Relaxed structures from a DFT study of O on Ge's site in Ge (Fd-3m); at the measured lattice

They can include metastable forms, forms that only their symmetry keeps from distorting, and reference structures, such as a clean host or a free molecule. Many lattices were held, and may come from another functional. Learned potentials proposed many of the starting structures, and made any amorphous part.

A supercell with the defect (63 Ge and 1 O atoms), relaxed in r2SCAN:
64
Lattice="-11.3141 0.0001 0 -0.0001 11.3155 0 0 0 -11.3156" pbc="T T T"
Ge -10.768 0.731 -10.752
Ge -1.932 9.077 -10.8
Ge -4.916 0.7 -10.645
Ge -7.75 3.522 -10.592
Ge -2.155 3.577 -10.577
Ge -10.581 6.292 -10.578
Ge -4.971 6.385 -10.598
Ge -7.8 9.218 -10.602
Ge -3.375 10.611 -9.356
Ge -9.294 10.649 -9.29
Ge -6.342 2.082 -9.201
Ge -0.7 2.155 -9.215
Ge -9.158 4.911 -9.159
Ge -3.562 4.984 -9.169
Ge -0.666 7.734 -9.193
Ge -6.37 7.812 -9.188
Ge -4.877 9.226 -7.854
Ge -7.813 0.711 -7.803
Ge -2.088 0.7 -7.814
Ge -10.59 3.522 -7.751
Ge -4.954 3.519 -7.777
Ge -7.762 6.376 -7.766
Ge -2.132 6.386 -7.761
Ge -10.599 9.198 -7.801
Ge -3.531 2.082 -6.387
Ge -6.369 4.931 -6.362
Ge -0.708 4.955 -6.372
Ge -9.187 7.797 -6.366
Ge -3.542 7.812 -6.361
Ge -6.349 10.6 -6.381
Ge -0.7 10.598 -6.373
Ge -9.204 2.087 -6.334
Ge -2.139 3.522 -4.98
Ge -10.601 6.376 -4.959
Ge -4.965 6.376 -4.969
Ge -10.632 0.684 -4.912
Ge -4.925 0.709 -4.914
Ge -7.789 3.53 -4.941
Ge -7.831 9.215 -4.901
Ge -2.129 9.218 -4.93
Ge -3.573 4.912 -3.572
Ge -6.395 2.087 -3.526
Ge -0.725 2.128 -3.527
Ge -9.188 4.969 -3.543
Ge -0.761 7.73 -3.55
Ge -6.365 7.797 -3.546
Ge -9.334 10.56 -3.397
Ge -3.439 10.647 -3.435
Ge -7.819 0.684 -2.099
Ge -10.591 3.544 -2.141
Ge -4.98 3.522 -2.139
Ge -2.155 6.293 -2.149
Ge -7.772 6.377 -2.13
Ge -4.931 9.198 -2.133
Ge -1.974 0.726 -1.958
Ge -10.799 9.03 -1.931
Ge -9.204 2.13 -0.693
Ge -3.514 2.155 -0.718
Ge -0.706 4.927 -0.711
Ge -6.36 4.956 -0.709
Ge -9.18 7.731 -0.654
Ge -3.541 7.734 -0.749
O -0.701 9.72 -0.719
Ge -6.358 10.598 -0.716

A supercell with the defect (63 Ge and 1 O atoms), relaxed in HSE06:
64
Lattice="-11.3141 0.0001 0 -0.0001 11.3155 0 0 0 -11.3156" pbc="T T T"
Ge -10.784 0.74 -10.771
Ge -1.93 9.077 -10.808
Ge -4.919 0.7 -10.638
Ge -7.753 3.518 -10.595
Ge -2.153 3.579 -10.576
Ge -10.582 6.291 -10.576
Ge -4.969 6.382 -10.598
Ge -7.8 9.216 -10.604
Ge -3.375 10.606 -9.356
Ge -9.304 10.648 -9.299
Ge -6.344 2.086 -9.197
Ge -0.707 2.156 -9.212
Ge -9.158 4.911 -9.162
Ge -3.56 4.985 -9.17
Ge -0.664 7.738 -9.195
Ge -6.368 7.812 -9.191
Ge -4.879 9.226 -7.851
Ge -7.818 0.708 -7.807
Ge -2.094 0.699 -7.812
Ge -10.592 3.522 -7.753
Ge -4.953 3.522 -7.776
Ge -7.765 6.376 -7.771
Ge -2.13 6.386 -7.765
Ge -10.602 9.2 -7.797
Ge -3.532 2.085 -6.385
Ge -6.364 4.941 -6.365
Ge -0.709 4.955 -6.372
Ge -9.189 7.794 -6.368
Ge -3.538 7.813 -6.362
Ge -6.354 10.598 -6.375
Ge -0.701 10.604 -6.37
Ge -9.199 2.093 -6.338
Ge -2.135 3.519 -4.977
Ge -10.6 6.371 -4.958
Ge -4.959 6.376 -4.965
Ge -10.623 0.684 -4.913
Ge -4.921 0.706 -4.909
Ge -7.781 3.532 -4.946
Ge -7.834 9.207 -4.896
Ge -2.125 9.215 -4.93
Ge -3.569 4.91 -3.571
Ge -6.391 2.091 -3.529
Ge -0.711 2.131 -3.529
Ge -9.184 4.966 -3.545
Ge -0.761 7.725 -3.549
Ge -6.362 7.795 -3.541
Ge -9.336 10.554 -3.395
Ge -3.43 10.645 -3.424
Ge -7.818 0.683 -2.106
Ge -10.59 3.548 -2.139
Ge -4.978 3.522 -2.136
Ge -2.156 6.291 -2.147
Ge -7.774 6.375 -2.128
Ge -4.933 9.198 -2.127
Ge -1.958 0.737 -1.943
Ge -10.808 9.031 -1.929
Ge -9.2 2.131 -0.702
Ge -3.517 2.156 -0.707
Ge -0.706 4.93 -0.71
Ge -6.361 4.955 -0.706
Ge -9.184 7.732 -0.653
Ge -3.541 7.733 -0.749
O -0.722 9.711 -0.741
Ge -6.361 10.604 -0.715

A supercell with the defect (63 Ge and 1 O atoms), relaxed in PBEsol:
64
Lattice="-11.3141 0.0001 0 -0.0001 11.3155 0 0 0 -11.3156" pbc="T T T"
Ge -1.923 9.121 -10.813
Ge -10.773 0.689 -10.737
Ge -4.922 0.701 -10.643
Ge -7.753 3.517 -10.596
Ge -2.153 3.569 -10.578
Ge -10.585 6.291 -10.583
Ge -4.96 6.389 -10.6
Ge -7.794 9.219 -10.598
Ge -3.376 10.617 -9.356
Ge -9.281 10.646 -9.275
Ge -6.345 2.08 -9.198
Ge -0.697 2.148 -9.217
Ge -9.161 4.908 -9.164
Ge -3.557 4.982 -9.173
Ge -0.662 7.75 -9.209
Ge -6.364 7.811 -9.19
Ge -4.874 9.229 -7.856
Ge -7.813 0.713 -7.792
Ge -2.091 0.701 -7.809
Ge -10.592 3.521 -7.75
Ge -4.951 3.519 -7.779
Ge -7.763 6.373 -7.773
Ge -2.128 6.391 -7.772
Ge -10.595 9.193 -7.795
Ge -3.534 2.081 -6.383
Ge -6.365 4.934 -6.366
Ge -0.706 4.96 -6.374
Ge -9.189 7.784 -6.364
Ge -3.539 7.812 -6.367
Ge -6.349 10.597 -6.381
Ge -0.697 10.6 -6.374
Ge -9.202 2.093 -6.33
Ge -2.135 3.517 -4.976
Ge -4.957 6.372 -4.969
Ge -10.626 0.68 -4.911
Ge -4.935 0.711 -4.913
Ge -7.788 3.538 -4.94
Ge -10.603 6.372 -4.946
Ge -7.828 9.202 -4.903
Ge -2.13 9.218 -4.936
Ge -3.568 4.907 -3.57
Ge -6.398 2.091 -3.526
Ge -0.733 2.105 -3.52
Ge -9.196 4.958 -3.533
Ge -0.763 7.739 -3.543
Ge -6.367 7.783 -3.543
Ge -9.326 10.545 -3.406
Ge -3.454 10.643 -3.448
Ge -7.821 0.68 -2.105
Ge -10.597 3.523 -2.135
Ge -4.98 3.52 -2.137
Ge -2.151 6.291 -2.145
Ge -7.785 6.375 -2.126
Ge -4.938 9.192 -2.136
Ge -1.989 0.681 -1.951
Ge -10.804 9.055 -1.928
Ge -3.527 7.748 -0.753
Ge -9.21 2.109 -0.684
Ge -3.511 2.147 -0.721
Ge -0.704 4.919 -0.713
Ge -6.358 4.96 -0.709
Ge -9.188 7.744 -0.652
O -0.699 9.86 -0.737
Ge -6.358 10.6 -0.72

A supercell with the defect (63 Ge and 1 O atoms), relaxed in RPBE:
64
Lattice="-11.3141 0.0001 0 -0.0001 11.3155 0 0 0 -11.3156" pbc="T T T"
Ge -10.846 0.692 -10.804
Ge -1.929 9.102 -10.804
Ge -4.918 0.704 -10.647
Ge -7.758 3.506 -10.594
Ge -2.166 3.591 -10.566
Ge -10.584 6.286 -10.582
Ge -4.975 6.395 -10.599
Ge -7.806 9.235 -10.6
Ge -3.371 10.618 -9.361
Ge -9.322 10.671 -9.311
Ge -6.346 2.074 -9.196
Ge -0.703 2.157 -9.225
Ge -9.158 4.906 -9.162
Ge -3.57 5.001 -9.16
Ge -0.661 7.741 -9.199
Ge -6.373 7.827 -9.19
Ge -4.871 9.24 -7.859
Ge -7.826 0.704 -7.805
Ge -2.087 0.704 -7.812
Ge -10.59 3.514 -7.753
Ge -4.953 3.517 -7.778
Ge -7.76 6.376 -7.775
Ge -2.13 6.396 -7.757
Ge -10.592 9.201 -7.804
Ge -3.536 2.075 -6.384
Ge -6.364 4.935 -6.368
Ge -0.709 4.947 -6.372
Ge -9.187 7.79 -6.372
Ge -3.54 7.828 -6.358
Ge -6.352 10.597 -6.378
Ge -0.695 10.6 -6.375
Ge -9.201 2.087 -6.33
Ge -2.137 3.506 -4.971
Ge -10.6 6.37 -4.959
Ge -4.955 6.376 -4.972
Ge -10.626 0.679 -4.908
Ge -4.922 0.702 -4.902
Ge -7.784 3.536 -4.944
Ge -7.829 9.205 -4.902
Ge -2.129 9.234 -4.924
Ge -3.571 4.905 -3.573
Ge -0.767 7.727 -3.555
Ge -6.399 2.085 -3.529
Ge -0.731 2.103 -3.51
Ge -9.19 4.964 -3.539
Ge -6.36 7.79 -3.545
Ge -9.33 10.54 -3.402
Ge -3.419 10.668 -3.407
Ge -7.824 0.678 -2.105
Ge -10.591 3.531 -2.142
Ge -4.978 3.513 -2.139
Ge -2.152 6.286 -2.146
Ge -7.771 6.372 -2.129
Ge -4.928 9.201 -2.139
Ge -1.922 0.685 -1.878
Ge -10.785 9.027 -1.946
Ge -3.535 7.74 -0.754
Ge -9.22 2.106 -0.687
Ge -3.503 2.156 -0.715
Ge -6.36 4.947 -0.706
Ge -0.705 4.917 -0.713
O -0.688 9.835 -0.737
Ge -6.357 10.6 -0.722
Ge -9.175 7.73 -0.648
